Relaxed structures from a DFT study of AlMe3 adsorbed on GaN(10-10), with one F on each top Ga and one H on each top N

They can include metastable forms and reference structures, such as a clean host or a free molecule. Learned potentials proposed many of the starting structures, and made any amorphous part.

A slab (AlC3F12Ga48H21N48), relaxed in r2SCAN+rVV10 with the first 60 atoms held:
133
Lattice="10.8451 0 0 -4.9375 9.0948 0 0 0 33" pbc="T T F"
F 1.775 0.061 5
F 4.566 1.577 5.001
F 7.358 3.093 5.001
F -0.695 4.609 5
F 2.098 6.124 5
F 4.889 7.641 5
H 8.356 1.256 5.646
H 0.303 2.772 5.646
H 3.095 4.287 5.646
H 5.887 5.803 5.646
H -2.166 7.319 5.646
H 0.626 8.835 5.646
Ga 1.409 0.735 6.594
N 8.537 0.923 6.599
Ga 4.201 2.25 6.594
N 0.484 2.439 6.599
Ga 6.993 3.766 6.594
N 3.276 3.954 6.599
Ga -1.06 5.282 6.594
N 6.068 5.47 6.599
Ga 1.732 6.798 6.594
N -1.985 6.986 6.599
Ga 4.524 8.314 6.594
N 0.807 8.502 6.599
Ga 6.811 0.772 7.478
N 3.098 0.953 7.52
Ga -1.242 2.288 7.478
N 5.89 2.469 7.52
Ga 1.55 3.803 7.478
N -2.163 3.984 7.52
Ga 4.343 5.319 7.478
N 0.629 5.5 7.52
Ga -3.711 6.835 7.478
N 3.421 7.016 7.52
Ga -0.918 8.351 7.478
N -4.632 8.532 7.52
Ga 0 0 9.345
N 7.122 0.199 9.311
Ga 2.792 1.516 9.345
N -0.931 1.714 9.311
Ga 5.585 3.031 9.345
N 1.862 3.23 9.311
Ga -2.469 4.547 9.345
N 4.654 4.746 9.312
Ga 0.324 6.063 9.345
N -3.399 6.262 9.311
Ga 3.116 7.579 9.345
N -0.607 7.777 9.311
Ga 5.423 0 10.237
Ga 8.214 1.516 10.238
Ga 0.162 3.032 10.237
Ga 2.954 4.548 10.237
Ga 5.746 6.063 10.238
Ga -2.307 7.579 10.237
N 1.7 0.198 10.264
N 4.492 1.714 10.264
N 7.284 3.23 10.265
N -0.769 4.745 10.264
N 2.023 6.261 10.264
N 4.816 7.777 10.264
Ga 1.398 0.758 12.097
N 8.518 0.956 12.07
Ga 4.187 2.274 12.096
N 0.466 2.469 12.069
Ga 6.98 3.79 12.099
N 3.257 3.987 12.067
Ga -1.072 5.306 12.096
N 6.05 5.503 12.069
Ga 1.718 6.819 12.097
N -2.002 7.019 12.067
Ga 4.511 8.338 12.095
N 0.791 8.533 12.069
Ga 6.815 0.758 12.983
N 3.097 0.956 13.021
Ga -1.233 2.277 12.983
N 5.886 2.47 13.022
Ga 1.557 3.79 12.987
N -2.163 3.988 13.022
Ga 4.349 5.305 12.986
N 0.627 5.503 13.021
Ga -3.702 6.822 12.986
N 3.421 7.02 13.021
Ga -0.911 8.338 12.987
N 6.21 8.535 13.021
N 7.129 0.195 14.816
N 9.913 1.707 14.816
N 1.861 3.222 14.806
N 4.651 4.742 14.809
N -3.395 6.261 14.809
N -0.601 7.773 14.806
Ga -0.003 0.012 14.853
Ga 2.785 1.529 14.858
Ga 5.564 3.044 14.856
Ga -2.468 4.571 14.856
Ga 0.316 6.076 14.858
Ga 3.106 7.588 14.853
N 1.719 0.16 15.721
Ga 8.207 1.529 15.673
N 4.508 1.672 15.735
Ga 0.179 3.008 15.744
N 7.293 3.214 15.706
Ga 2.962 4.524 15.734
N -0.743 4.708 15.736
Ga 5.759 6.038 15.728
N 2.044 6.224 15.72
Ga -2.292 7.559 15.734
N 4.83 7.75 15.732
Ga 0.495 9.067 15.744
H 1.541 0.499 16.672
H 4.363 1.994 16.701
H 7.14 3.495 16.683
H -0.934 5.007 16.702
H 1.858 6.558 16.672
H 4.678 8.03 16.705
F 0.581 2.223 17.282
F 3.283 3.867 17.337
F 6.091 5.424 17.345
F -1.917 6.931 17.337
F 0.935 8.303 17.282
F 8.496 0.991 17.399
H 5.643 2.934 18.125
H 8.423 4.437 18.134
H 5.504 1.19 18.52
H -0.888 3.593 18.523
C 6.001 2.13 18.779
C -1.946 3.694 18.785
Al 7.962 1.963 19.02
H 5.598 2.404 19.762
H -1.951 4.179 19.77
H 3.232 8.803 20.244
H 9.721 0.547 20.258
C 8.64 0.693 20.34
H 8.451 1.026 21.365

A slab (AlC3F12Ga48H21N48), relaxed in r2SCAN+rVV10 with the first 60 atoms held:
133
Lattice="10.8451 0 0 -4.9375 9.0948 0 0 0 33" pbc="T T F"
F 1.775 0.061 5
F 4.566 1.577 5.001
F 7.358 3.093 5.001
F -0.695 4.609 5
F 2.098 6.124 5
F 4.889 7.641 5
H 8.356 1.256 5.646
H 0.303 2.772 5.646
H 3.095 4.287 5.646
H 5.887 5.803 5.646
H -2.166 7.319 5.646
H 0.626 8.835 5.646
Ga 1.409 0.735 6.594
N 8.537 0.923 6.599
Ga 4.201 2.25 6.594
N 0.484 2.439 6.599
Ga 6.993 3.766 6.594
N 3.276 3.954 6.599
Ga -1.06 5.282 6.594
N 6.068 5.47 6.599
Ga 1.732 6.798 6.594
N -1.985 6.986 6.599
Ga 4.524 8.314 6.594
N 0.807 8.502 6.599
Ga 6.811 0.772 7.478
N 3.098 0.953 7.52
Ga -1.242 2.288 7.478
N 5.89 2.469 7.52
Ga 1.55 3.803 7.478
N -2.163 3.984 7.52
Ga 4.343 5.319 7.478
N 0.629 5.5 7.52
Ga -3.711 6.835 7.478
N 3.421 7.016 7.52
Ga -0.918 8.351 7.478
N -4.632 8.532 7.52
Ga 0 0 9.345
N 7.122 0.199 9.311
Ga 2.792 1.516 9.345
N -0.931 1.714 9.311
Ga 5.585 3.031 9.345
N 1.862 3.23 9.311
Ga -2.469 4.547 9.345
N 4.654 4.746 9.312
Ga 0.324 6.063 9.345
N -3.399 6.262 9.311
Ga 3.116 7.579 9.345
N -0.607 7.777 9.311
Ga 5.423 0 10.237
Ga 8.214 1.516 10.238
Ga 0.162 3.032 10.237
Ga 2.954 4.548 10.237
Ga 5.746 6.063 10.238
Ga -2.307 7.579 10.237
N 1.7 0.198 10.264
N 4.492 1.714 10.264
N 7.284 3.23 10.265
N -0.769 4.745 10.264
N 2.023 6.261 10.264
N 4.816 7.777 10.264
Ga 1.396 0.758 12.098
N 8.518 0.955 12.068
Ga 4.189 2.275 12.095
N 0.466 2.471 12.069
Ga 6.979 3.788 12.098
N 3.259 3.988 12.067
Ga -1.073 5.306 12.095
N 6.052 5.502 12.069
Ga 1.721 6.821 12.097
N -2.003 7.019 12.07
Ga 4.51 8.337 12.096
N 0.79 8.533 12.069
Ga 6.818 0.759 12.987
N 3.098 0.957 13.021
Ga 9.61 2.273 12.986
N 5.887 2.471 13.021
Ga 1.559 3.79 12.985
N -2.164 3.989 13.021
Ga 4.35 5.306 12.987
N 0.626 5.503 13.021
Ga 7.139 6.822 12.983
N 3.42 7.019 13.021
Ga -0.909 8.34 12.983
N 6.21 8.534 13.021
N 7.123 0.191 14.806
N 9.912 1.71 14.809
N 1.866 3.23 14.809
N 4.66 4.742 14.806
N -3.393 6.259 14.816
N -0.608 7.771 14.816
Ga 10.825 0.013 14.856
Ga 2.792 1.54 14.856
Ga 5.577 3.045 14.858
Ga 8.367 4.557 14.853
Ga 0.321 6.076 14.853
Ga 3.109 7.593 14.858
N 1.708 0.183 15.706
Ga 8.223 1.492 15.734
N 4.518 1.677 15.736
Ga 0.175 3.007 15.727
N 7.305 3.193 15.72
Ga 2.969 4.528 15.734
N -0.754 4.718 15.732
Ga 5.756 6.036 15.744
N 2.043 6.224 15.72
Ga -2.314 7.592 15.673
N 4.832 7.735 15.735
Ga 0.502 9.072 15.744
H 1.556 0.464 16.683
H 4.327 1.975 16.701
H 7.119 3.527 16.672
H -0.906 4.999 16.705
H 1.864 6.562 16.672
H 4.687 8.058 16.701
F 8.545 0.836 17.337
F 0.509 2.393 17.344
F 3.344 3.9 17.337
F 6.196 5.271 17.282
F 0.904 8.286 17.281
F -2.022 7.056 17.399
H 2.84 1.41 18.128
H -4.876 8.998 18.127
H 4.375 0.57 18.52
H 5.835 7.252 18.519
C 3.317 0.669 18.78
C 6.33 8.193 18.779
Al -2.554 8.031 19.018
H 3.309 1.155 19.764
H 5.927 8.465 19.763
H -2.339 5.781 20.25
H -0.789 6.622 20.255
C -1.871 6.766 20.34
H -2.057 7.103 21.365

A slab (AlC3F12Ga48H21N48), relaxed in r2SCAN+rVV10 with the first 60 atoms held:
133
Lattice="10.8451 0 0 -4.9375 9.0948 0 0 0 33" pbc="T T F"
F 1.775 0.061 5
F 4.566 1.577 5.001
F 7.358 3.093 5.001
F -0.695 4.609 5
F 2.098 6.124 5
F 4.889 7.641 5
H 8.356 1.256 5.646
H 0.303 2.772 5.646
H 3.095 4.287 5.646
H 5.887 5.803 5.646
H -2.166 7.319 5.646
H 0.626 8.835 5.646
Ga 1.409 0.735 6.594
N 8.537 0.923 6.599
Ga 4.201 2.25 6.594
N 0.484 2.439 6.599
Ga 6.993 3.766 6.594
N 3.276 3.954 6.599
Ga -1.06 5.282 6.594
N 6.068 5.47 6.599
Ga 1.732 6.798 6.594
N -1.985 6.986 6.599
Ga 4.524 8.314 6.594
N 0.807 8.502 6.599
Ga 6.811 0.772 7.478
N 3.098 0.953 7.52
Ga -1.242 2.288 7.478
N 5.89 2.469 7.52
Ga 1.55 3.803 7.478
N -2.163 3.984 7.52
Ga 4.343 5.319 7.478
N 0.629 5.5 7.52
Ga -3.711 6.835 7.478
N 3.421 7.016 7.52
Ga -0.918 8.351 7.478
N -4.632 8.532 7.52
Ga 0 0 9.345
N 7.122 0.199 9.311
Ga 2.792 1.516 9.345
N -0.931 1.714 9.311
Ga 5.585 3.031 9.345
N 1.862 3.23 9.311
Ga -2.469 4.547 9.345
N 4.654 4.746 9.312
Ga 0.324 6.063 9.345
N -3.399 6.262 9.311
Ga 3.116 7.579 9.345
N -0.607 7.777 9.311
Ga 5.423 0 10.237
Ga 8.214 1.516 10.238
Ga 0.162 3.032 10.237
Ga 2.954 4.548 10.237
Ga 5.746 6.063 10.238
Ga -2.307 7.579 10.237
N 1.7 0.198 10.264
N 4.492 1.714 10.264
N 7.284 3.23 10.265
N -0.769 4.745 10.264
N 2.023 6.261 10.264
N 4.816 7.777 10.264
Ga 1.396 0.758 12.098
N 8.518 0.955 12.068
Ga 4.189 2.275 12.096
N 0.466 2.471 12.069
Ga 6.98 3.788 12.098
N 3.259 3.988 12.067
Ga -1.073 5.306 12.095
N 6.052 5.502 12.069
Ga 1.721 6.821 12.097
N -2.003 7.019 12.07
Ga 4.51 8.337 12.096
N 0.79 8.533 12.069
Ga 6.818 0.758 12.987
N 3.098 0.957 13.021
Ga -1.235 2.273 12.985
N 5.888 2.471 13.021
Ga 1.559 3.79 12.985
N -2.163 3.989 13.021
Ga 4.35 5.306 12.987
N 0.626 5.503 13.021
Ga 7.139 6.822 12.983
N 3.42 7.019 13.021
Ga -0.909 8.34 12.983
N 6.21 8.534 13.021
N 7.123 0.191 14.806
N 9.913 1.71 14.809
N 1.866 3.23 14.809
N 4.66 4.742 14.806
N -3.392 6.259 14.816
N -0.608 7.771 14.816
Ga 10.825 0.013 14.856
Ga 2.792 1.54 14.856
Ga 5.577 3.044 14.858
Ga 8.368 4.556 14.853
Ga 0.321 6.076 14.853
Ga 3.109 7.593 14.858
N 1.709 0.183 15.706
Ga 8.223 1.492 15.734
N 4.518 1.677 15.736
Ga 0.175 3.007 15.728
N 7.306 3.193 15.721
Ga 2.969 4.528 15.734
N -0.754 4.718 15.732
Ga 5.756 6.036 15.743
N 2.043 6.224 15.72
Ga -2.314 7.592 15.673
N 4.832 7.735 15.735
Ga 0.503 9.071 15.744
H 1.556 0.463 16.683
H 4.327 1.975 16.701
H 7.119 3.527 16.672
H -0.906 4.999 16.705
H 1.864 6.562 16.672
H 4.687 8.058 16.701
F 8.546 0.835 17.336
F 0.509 2.392 17.344
F 3.344 3.9 17.337
F 6.196 5.272 17.282
F 0.905 8.286 17.281
F -2.021 7.056 17.398
H 2.845 1.41 18.126
H -4.871 8.998 18.13
H 4.382 0.574 18.522
H 5.843 7.252 18.52
C 3.323 0.67 18.779
C 6.336 8.193 18.781
Al -2.547 8.032 19.018
H 3.311 1.157 19.764
H 5.932 8.463 19.766
H -2.327 5.782 20.249
H -0.777 6.622 20.244
C -1.858 6.767 20.337
H -2.037 7.103 21.363

A slab (AlC3F12Ga48H21N48), relaxed in r2SCAN+rVV10 with the first 60 atoms held:
133
Lattice="10.8451 0 0 -4.9375 9.0948 0 0 0 33" pbc="T T F"
F 1.775 0.061 5
F 4.566 1.577 5.001
F 7.358 3.093 5.001
F -0.695 4.609 5
F 2.098 6.124 5
F 4.889 7.641 5
H 8.356 1.256 5.646
H 0.303 2.772 5.646
H 3.095 4.287 5.646
H 5.887 5.803 5.646
H -2.166 7.319 5.646
H 0.626 8.835 5.646
Ga 1.409 0.735 6.594
N 8.537 0.923 6.599
Ga 4.201 2.25 6.594
N 0.484 2.439 6.599
Ga 6.993 3.766 6.594
N 3.276 3.954 6.599
Ga -1.06 5.282 6.594
N 6.068 5.47 6.599
Ga 1.732 6.798 6.594
N -1.985 6.986 6.599
Ga 4.524 8.314 6.594
N 0.807 8.502 6.599
Ga 6.811 0.772 7.478
N 3.098 0.953 7.52
Ga -1.242 2.288 7.478
N 5.89 2.469 7.52
Ga 1.55 3.803 7.478
N -2.163 3.984 7.52
Ga 4.343 5.319 7.478
N 0.629 5.5 7.52
Ga -3.711 6.835 7.478
N 3.421 7.016 7.52
Ga -0.918 8.351 7.478
N -4.632 8.532 7.52
Ga 0 0 9.345
N 7.122 0.199 9.311
Ga 2.792 1.516 9.345
N -0.931 1.714 9.311
Ga 5.585 3.031 9.345
N 1.862 3.23 9.311
Ga -2.469 4.547 9.345
N 4.654 4.746 9.312
Ga 0.324 6.063 9.345
N -3.399 6.262 9.311
Ga 3.116 7.579 9.345
N -0.607 7.777 9.311
Ga 5.423 0 10.237
Ga 8.214 1.516 10.238
Ga 0.162 3.032 10.237
Ga 2.954 4.548 10.237
Ga 5.746 6.063 10.238
Ga -2.307 7.579 10.237
N 1.7 0.198 10.264
N 4.492 1.714 10.264
N 7.284 3.23 10.265
N -0.769 4.745 10.264
N 2.023 6.261 10.264
N 4.816 7.777 10.264
Ga 1.395 0.759 12.095
N 8.518 0.955 12.07
Ga 4.188 2.274 12.096
N 0.466 2.472 12.068
Ga 6.98 3.79 12.097
N 3.258 3.987 12.069
Ga -1.074 5.306 12.095
N 6.05 5.503 12.07
Ga 1.719 6.821 12.097
N -2.003 7.019 12.068
Ga 4.511 8.338 12.097
N 0.79 8.535 12.07
Ga 6.819 0.757 12.991
N 3.095 0.956 13.02
Ga -1.234 2.275 12.986
N 5.888 2.471 13.021
Ga 1.556 3.791 12.987
N -2.165 3.988 13.021
Ga 4.349 5.307 12.988
N 0.625 5.504 13.021
Ga -3.704 6.823 12.987
N 3.419 7.02 13.021
Ga -0.913 8.338 12.986
N -4.633 8.537 13.021
N 7.125 0.192 14.82
N -0.929 1.712 14.811
N 1.861 3.228 14.81
N 4.655 4.743 14.813
N -3.398 6.261 14.81
N -0.607 7.774 14.809
Ga -0.008 0.017 14.854
Ga 2.782 1.534 14.851
Ga 5.575 3.049 14.851
Ga -2.479 4.565 14.852
Ga 0.313 6.078 14.854
Ga 3.109 7.588 14.856
N 1.718 0.168 15.732
Ga 8.226 1.5 15.733
N 4.508 1.685 15.725
Ga 0.173 3.011 15.735
N 7.3 3.2 15.726
Ga 2.966 4.525 15.738
N -0.754 4.714 15.732
Ga 5.758 6.041 15.737
N 2.037 6.224 15.724
Ga -2.296 7.559 15.735
N 4.838 7.746 15.725
Ga 0.491 9.077 15.732
H 1.539 0.502 16.685
H 4.328 2.015 16.679
H 7.12 3.532 16.68
H -0.936 5.046 16.685
H 1.896 6.542 16.689
H 4.649 8.042 16.688
F 0.532 2.344 17.335
F 3.32 3.821 17.324
F 6.151 5.365 17.326
F -1.936 6.89 17.334
F 8.593 0.888 17.353
F 0.8 8.438 17.35
H 3.011 7.703 18.012
H 4.403 6.803 18.711
H 2.796 6.116 18.801
C 3.346 7.064 18.833
H 7.269 1.286 19.71
H 5.835 0.304 19.878
C 6.786 0.549 20.361
Al 2.972 8.057 20.488
H 6.57 1.033 21.315
H 4.327 6.548 22.099
C 3.705 7.44 22.186
H 4.309 8.219 22.663
H 2.902 7.213 22.896

A slab (AlC3F12Ga48H21N48), relaxed in r2SCAN+rVV10 with the first 60 atoms held:
133
Lattice="10.8451 0 0 -4.9375 9.0948 0 0 0 33" pbc="T T F"
F 1.775 0.061 5
F 4.566 1.577 5.001
F 7.358 3.093 5.001
F -0.695 4.609 5
F 2.098 6.124 5
F 4.889 7.641 5
H 8.356 1.256 5.646
H 0.303 2.772 5.646
H 3.095 4.287 5.646
H 5.887 5.803 5.646
H -2.166 7.319 5.646
H 0.626 8.835 5.646
Ga 1.409 0.735 6.594
N 8.537 0.923 6.599
Ga 4.201 2.25 6.594
N 0.484 2.439 6.599
Ga 6.993 3.766 6.594
N 3.276 3.954 6.599
Ga -1.06 5.282 6.594
N 6.068 5.47 6.599
Ga 1.732 6.798 6.594
N -1.985 6.986 6.599
Ga 4.524 8.314 6.594
N 0.807 8.502 6.599
Ga 6.811 0.772 7.478
N 3.098 0.953 7.52
Ga -1.242 2.288 7.478
N 5.89 2.469 7.52
Ga 1.55 3.803 7.478
N -2.163 3.984 7.52
Ga 4.343 5.319 7.478
N 0.629 5.5 7.52
Ga -3.711 6.835 7.478
N 3.421 7.016 7.52
Ga -0.918 8.351 7.478
N -4.632 8.532 7.52
Ga 0 0 9.345
N 7.122 0.199 9.311
Ga 2.792 1.516 9.345
N -0.931 1.714 9.311
Ga 5.585 3.031 9.345
N 1.862 3.23 9.311
Ga -2.469 4.547 9.345
N 4.654 4.746 9.312
Ga 0.324 6.063 9.345
N -3.399 6.262 9.311
Ga 3.116 7.579 9.345
N -0.607 7.777 9.311
Ga 5.423 0 10.237
Ga 8.214 1.516 10.238
Ga 0.162 3.032 10.237
Ga 2.954 4.548 10.237
Ga 5.746 6.063 10.238
Ga -2.307 7.579 10.237
N 1.7 0.198 10.264
N 4.492 1.714 10.264
N 7.284 3.23 10.265
N -0.769 4.745 10.264
N 2.023 6.261 10.264
N 4.816 7.777 10.264
Ga 1.397 0.758 12.093
N 8.516 0.953 12.07
Ga 4.19 2.274 12.094
N 0.465 2.472 12.069
Ga 6.977 3.792 12.095
N 3.261 3.989 12.068
Ga -1.073 5.307 12.094
N 6.054 5.508 12.076
Ga 1.718 6.825 12.093
N -2.003 7.018 12.07
Ga 4.512 8.335 12.093
N 0.784 8.535 12.074
Ga 6.814 0.759 12.988
N 3.099 0.955 13.011
Ga 9.606 2.275 12.983
N 5.887 2.474 13.024
Ga 1.558 3.795 12.981
N 8.678 3.988 13.013
Ga 4.352 5.307 12.987
N 0.629 5.508 13.017
Ga -3.691 6.823 13.007
N 3.418 7.019 13.02
Ga -0.92 8.331 13.001
N 6.213 8.531 13.011
Ga -0.005 0.012 14.834
N 7.119 0.196 14.818
Ga 2.785 1.527 14.836
N 9.91 1.704 14.805
N 1.873 3.229 14.802
Ga 8.368 4.56 14.843
N 4.658 4.745 14.817
Ga 0.314 6.089 14.845
N -3.38 6.269 14.84
Ga 3.107 7.598 14.848
N -0.626 7.773 14.83
Ga 5.579 3.048 14.856
N 1.706 0.184 15.702
Ga 8.228 1.5 15.74
N 4.506 1.684 15.728
Ga 0.179 2.997 15.708
N 7.3 3.198 15.724
Ga 2.964 4.527 15.729
N -0.735 4.703 15.682
Ga 5.76 6.05 15.725
N 2.041 6.233 15.729
N 4.832 7.75 15.716
Ga 0.489 9.073 15.726
Ga -2.29 7.556 15.874
H 1.51 0.547 16.64
H 4.32 2.017 16.68
H 7.189 3.519 16.692
H -0.932 4.896 16.665
H 1.868 6.556 16.687
H 4.652 8.085 16.668
F 8.569 0.786 17.328
F 0.552 2.36 17.323
F 3.315 3.875 17.34
F 6.083 5.479 17.378
F 0.776 8.401 17.351
C -2.047 7.127 17.782
H -1.034 6.739 17.929
F -2.07 4.044 18.074
H -2.844 6.434 18.065
H -2.125 8.026 18.394
H 0.906 4.767 18.512
Al -1.507 4.934 19.399
C 0.423 5.148 19.418
H 0.732 6.187 19.563
H 0.864 4.576 20.241
H 7.039 5.312 20.413
C -2.788 5.269 20.807
H -2.586 6.208 21.327
H 8.079 4.478 21.563

A slab (AlC3F12Ga48H21N48), relaxed in r2SCAN+rVV10 with the first 60 atoms held:
133
Lattice="10.8451 0 0 -4.9375 9.0948 0 0 0 33" pbc="T T F"
F 1.775 0.061 5
F 4.566 1.577 5.001
F 7.358 3.093 5.001
F -0.695 4.609 5
F 2.098 6.124 5
F 4.889 7.641 5
H 8.356 1.256 5.646
H 0.303 2.772 5.646
H 3.095 4.287 5.646
H 5.887 5.803 5.646
H -2.166 7.319 5.646
H 0.626 8.835 5.646
Ga 1.409 0.735 6.594
N 8.537 0.923 6.599
Ga 4.201 2.25 6.594
N 0.484 2.439 6.599
Ga 6.993 3.766 6.594
N 3.276 3.954 6.599
Ga -1.06 5.282 6.594
N 6.068 5.47 6.599
Ga 1.732 6.798 6.594
N -1.985 6.986 6.599
Ga 4.524 8.314 6.594
N 0.807 8.502 6.599
Ga 6.811 0.772 7.478
N 3.098 0.953 7.52
Ga -1.242 2.288 7.478
N 5.89 2.469 7.52
Ga 1.55 3.803 7.478
N -2.163 3.984 7.52
Ga 4.343 5.319 7.478
N 0.629 5.5 7.52
Ga -3.711 6.835 7.478
N 3.421 7.016 7.52
Ga -0.918 8.351 7.478
N -4.632 8.532 7.52
Ga 0 0 9.345
N 7.122 0.199 9.311
Ga 2.792 1.516 9.345
N -0.931 1.714 9.311
Ga 5.585 3.031 9.345
N 1.862 3.23 9.311
Ga -2.469 4.547 9.345
N 4.654 4.746 9.312
Ga 0.324 6.063 9.345
N -3.399 6.262 9.311
Ga 3.116 7.579 9.345
N -0.607 7.777 9.311
Ga 5.423 0 10.237
Ga 8.214 1.516 10.238
Ga 0.162 3.032 10.237
Ga 2.954 4.548 10.237
Ga 5.746 6.063 10.238
Ga -2.307 7.579 10.237
N 1.7 0.198 10.264
N 4.492 1.714 10.264
N 7.284 3.23 10.265
N -0.769 4.745 10.264
N 2.023 6.261 10.264
N 4.816 7.777 10.264
Ga 1.396 0.755 12.094
N 8.514 0.956 12.073
Ga 4.188 2.273 12.093
N 0.465 2.469 12.068
Ga 6.982 3.788 12.095
N 3.259 3.989 12.071
Ga -1.078 5.31 12.092
N 6.055 5.503 12.07
Ga 1.718 6.823 12.095
N -2.001 7.025 12.075
Ga 4.511 8.341 12.094
N 0.79 8.534 12.069
Ga 6.811 0.75 13.005
N 3.095 0.955 13.013
Ga 9.608 2.274 12.987
N 5.889 2.47 13.012
Ga 1.551 3.791 12.976
N -2.164 3.989 13.019
Ga 4.356 5.311 12.98
N 0.622 5.503 13.017
Ga -3.703 6.824 12.991
N 3.422 7.019 13.014
Ga -0.901 8.342 13.006
N -4.635 8.536 13.021
N 7.113 0.189 14.826
Ga 2.793 1.52 14.84
N -0.923 1.714 14.813
Ga 5.583 3.032 14.839
N 1.863 3.221 14.807
Ga 8.36 4.563 14.85
N 4.663 4.739 14.814
Ga 0.29 6.09 14.841
N 7.439 6.259 14.818
Ga 3.113 7.603 14.844
N -0.597 7.794 14.835
Ga -0.007 0.015 14.854
Ga 2.955 4.55 15.638
N 1.718 0.169 15.726
Ga 8.224 1.488 15.724
N 4.503 1.694 15.705
Ga 0.169 3.014 15.735
N 7.304 3.189 15.713
N -0.759 4.713 15.73
N 2.024 6.226 15.676
Ga -2.295 7.561 15.725
N 4.84 7.748 15.723
Ga 5.749 6.045 15.763
Ga 0.52 9.05 15.901
H 1.538 0.503 16.678
H 4.332 2.012 16.661
H 7.121 3.531 16.663
H -0.934 5.037 16.687
H 1.948 6.49 16.661
H 4.63 8.022 16.689
F 8.586 0.88 17.349
F 0.606 2.363 17.326
F 6.184 5.259 17.296
F -1.947 6.914 17.343
F 3.27 3.916 17.368
C 0.804 8.658 17.791
F 3.659 6.417 17.911
H 1.757 8.159 17.978
H -0.008 8.05 18.191
H 5.779 0.506 18.343
H 0.657 5.57 18.268
Al 3.155 5.062 18.852
C 1.218 5.178 19.126
H 0.793 4.195 19.35
H 5.438 4.357 19.742
H 0.961 5.836 19.962
C 4.423 4.375 20.147
H 4.171 3.36 20.468
H 4.453 4.986 21.054

A slab (AlC3F12Ga48H21N48), relaxed in r2SCAN+rVV10 with the first 60 atoms held:
133
Lattice="10.8451 0 0 -4.9375 9.0948 0 0 0 33" pbc="T T F"
F 1.775 0.061 5
F 4.566 1.577 5.001
F 7.358 3.093 5.001
F -0.695 4.609 5
F 2.098 6.124 5
F 4.889 7.641 5
H 8.356 1.256 5.646
H 0.303 2.772 5.646
H 3.095 4.287 5.646
H 5.887 5.803 5.646
H -2.166 7.319 5.646
H 0.626 8.835 5.646
Ga 1.409 0.735 6.594
N 8.537 0.923 6.599
Ga 4.201 2.25 6.594
N 0.484 2.439 6.599
Ga 6.993 3.766 6.594
N 3.276 3.954 6.599
Ga -1.06 5.282 6.594
N 6.068 5.47 6.599
Ga 1.732 6.798 6.594
N -1.985 6.986 6.599
Ga 4.524 8.314 6.594
N 0.807 8.502 6.599
Ga 6.811 0.772 7.478
N 3.098 0.953 7.52
Ga -1.242 2.288 7.478
N 5.89 2.469 7.52
Ga 1.55 3.803 7.478
N -2.163 3.984 7.52
Ga 4.343 5.319 7.478
N 0.629 5.5 7.52
Ga -3.711 6.835 7.478
N 3.421 7.016 7.52
Ga -0.918 8.351 7.478
N -4.632 8.532 7.52
Ga 0 0 9.345
N 7.122 0.199 9.311
Ga 2.792 1.516 9.345
N -0.931 1.714 9.311
Ga 5.585 3.031 9.345
N 1.862 3.23 9.311
Ga -2.469 4.547 9.345
N 4.654 4.746 9.312
Ga 0.324 6.063 9.345
N -3.399 6.262 9.311
Ga 3.116 7.579 9.345
N -0.607 7.777 9.311
Ga 5.423 0 10.237
Ga 8.214 1.516 10.238
Ga 0.162 3.032 10.237
Ga 2.954 4.548 10.237
Ga 5.746 6.063 10.238
Ga -2.307 7.579 10.237
N 1.7 0.198 10.264
N 4.492 1.714 10.264
N 7.284 3.23 10.265
N -0.769 4.745 10.264
N 2.023 6.261 10.264
N 4.816 7.777 10.264
Ga 1.394 0.756 12.094
N 8.52 0.955 12.067
Ga 4.189 2.272 12.095
N 0.465 2.472 12.072
Ga 6.981 3.796 12.094
N 3.259 3.986 12.072
Ga -1.075 5.306 12.094
N 6.054 5.509 12.077
Ga 1.717 6.824 12.093
N -2.004 7.016 12.068
Ga 4.514 8.337 12.094
N 0.784 8.534 12.072
Ga 6.817 0.762 12.978
N 3.094 0.957 13.006
Ga 9.607 2.275 12.987
N 5.891 2.478 13.017
Ga 1.558 3.786 12.986
N -2.167 3.99 13.022
Ga 4.354 5.305 12.983
N 0.629 5.499 13.017
Ga -3.693 6.83 13.008
N 3.421 7.015 13.016
Ga -0.924 8.334 12.999
N 6.209 8.536 13.018
N 7.133 0.2 14.798
Ga 2.791 1.499 14.847
N -0.93 1.711 14.81
N 1.874 3.216 14.827
Ga 8.357 4.578 14.848
N 4.652 4.737 14.828
Ga 0.298 6.096 14.835
N -3.392 6.275 14.833
Ga 3.11 7.606 14.838
N -0.631 7.77 14.819
Ga 0.002 0.016 14.852
Ga 5.588 3.039 14.852
N 1.706 0.175 15.712
Ga 8.228 1.496 15.736
N 4.53 1.667 15.677
Ga 0.162 3.013 15.717
N 7.307 3.204 15.737
Ga 2.947 4.548 15.677
N -0.754 4.723 15.702
Ga 5.76 6.061 15.722
N 2.034 6.239 15.711
N 4.824 7.752 15.721
Ga 0.5 9.058 15.7
Ga -2.285 7.545 15.91
H 1.599 0.535 16.668
H 4.327 1.853 16.664
H 7.116 3.508 16.697
H -0.894 4.985 16.68
H 1.865 6.57 16.666
H 4.644 8.085 16.674
F 8.592 0.81 17.326
F 0.885 8.391 17.302
F 0.409 2.569 17.405
F 6.048 5.425 17.354
F 3.197 4.084 17.453
C -1.998 7.028 17.771
F 2.947 1.475 17.933
H -2.543 6.119 18.03
H -0.936 6.916 17.993
H 5.884 2.202 18.27
H -2.367 7.83 18.413
Al 3.414 2.85 18.858
C 5.362 2.752 19.065
H 5.825 3.739 19.14
H 1.145 3.419 19.861
H 5.614 2.211 19.983
C 2.174 3.434 20.228
H 2.389 4.45 20.574
H 2.208 2.792 21.113
